Relaxed structures from a DFT study of the aqueous oxidation of the Si-Ge bond of SiH2(GeH3)-GeH3 (a cluster model of SiGe) by peracetic acid; 3 further explicit waters

They can include metastable forms and fragments. Learned potentials proposed many of the starting structures.

The reactants' complex (2 C, 2 Ge, 18 H, 6 O and 1 Si atoms, singlet), relaxed in B3LYP-D4 in a continuum of water:
29
pbc="F F F"
Ge -3.38 -0.612 -0.14
Si -1.663 0.922 -0.785
Ge -0.754 0.255 -2.892
O 2.493 -1.101 0.096
O 2.261 0.083 -0.67
C 2.233 1.204 0.082
C 2.108 2.418 -0.786
O 2.32 1.206 1.294
O -0.828 -1.689 2.406
O 0.25 -2.412 0.031
O 1.57 -0.675 3.23
H -2.922 -2.065 -0.378
H -4.659 -0.371 -0.969
H -3.737 -0.462 1.355
H -0.602 0.945 0.254
H -2.228 2.295 -0.89
H -1.878 0.199 -3.949
H -0.137 -1.155 -2.787
H 0.333 1.224 -3.4
H 1.597 -1.579 0.029
H 3.071 2.952 -0.761
H 1.338 3.076 -0.359
H 1.86 2.158 -1.822
H -0.006 -1.267 2.764
H -1.492 -0.983 2.394
H -0.261 -2.137 0.837
H -0.321 -2.225 -0.729
H 1.886 -0.077 2.518
H 1.549 -0.125 4.027

The products' complex (2 C, 2 Ge, 18 H, 6 O and 1 Si atoms, singlet), relaxed in B3LYP-D4 in a continuum of water:
29
pbc="F F F"
Ge 0.775 2.954 -1.436
Si -0.178 0.94 -2.302
Ge -1.939 -1.329 -0.912
O -1.281 0.353 -1.219
O 1.556 -0.274 0.581
C 1.564 -1.589 0.578
C 2.434 -2.183 -0.491
O 0.913 -2.274 1.369
O 0.063 0.906 2.335
O -0.894 -1.502 3.29
O -1.961 2.026 0.855
H 1.543 2.717 -0.122
H 1.756 3.556 -2.466
H -0.325 4.003 -1.162
H -0.852 1.234 -3.597
H 0.873 -0.076 -2.571
H -0.826 -2.303 -1.317
H -2.254 -1.342 0.586
H -3.192 -1.459 -1.79
H -1.783 1.47 0.061
H 2.458 -3.276 -0.409
H 3.452 -1.772 -0.414
H 2.036 -1.891 -1.476
H -0.385 0.162 2.8
H 0.943 0.141 1.291
H -0.277 -1.833 2.595
H -1.78 -1.665 2.931
H -0.658 1.372 1.844
H -1.779 2.934 0.567

An intermediate (2 C, 2 Ge, 18 H, 6 O and 1 Si atoms, singlet), relaxed in B3LYP-D4 in a continuum of water:
29
pbc="F F F"
Ge -2.08 1.071 -3.538
Si -1.097 0.078 -1.47
Ge 1.182 0.398 -2.133
O -0.515 -0.563 0.349
O 0.12 -1.852 0.348
C 1.306 -1.867 0.962
C 1.937 -3.226 0.902
O 1.813 -0.891 1.495
O -1.748 -0.055 2.597
O 1.389 1.799 1.468
O -0.672 2.166 2.849
H -1.803 0.285 -4.861
H -1.611 2.521 -3.891
H -3.64 1.208 -3.534
H -1.707 -1.262 -1.69
H -1.734 1.079 -0.565
H 1.643 1.814 -1.704
H 1.355 0.334 -3.67
H 2.196 -0.597 -1.523
H -1.334 -0.335 1.721
H 2.269 -3.508 1.911
H 2.827 -3.156 0.257
H 1.252 -3.982 0.5
H -1.185 1.226 2.794
H -2.704 -0.002 2.437
H 1.466 0.815 1.386
H 1.275 2.125 0.56
H -0.406 2.32 3.773
H 0.203 2.056 2.271

A reactant or product on its own (2 Ge, 8 H, 1 O and 1 Si atoms, singlet), relaxed in B3LYP-D4 in a continuum of water:
12
pbc="F F F"
Ge 2.105 0.559 0.643
O 0.701 -0.48 1.162
Si -0.923 -0.427 0.899
Ge -1.442 -0.302 -1.435
H 3.309 -0.056 1.364
H 2.196 0.448 -0.886
H 1.796 1.992 1.105
H -1.529 0.744 1.593
H -1.509 -1.661 1.486
H -0.935 1.017 -2.056
H -0.799 -1.466 -2.219
H -2.97 -0.368 -1.657
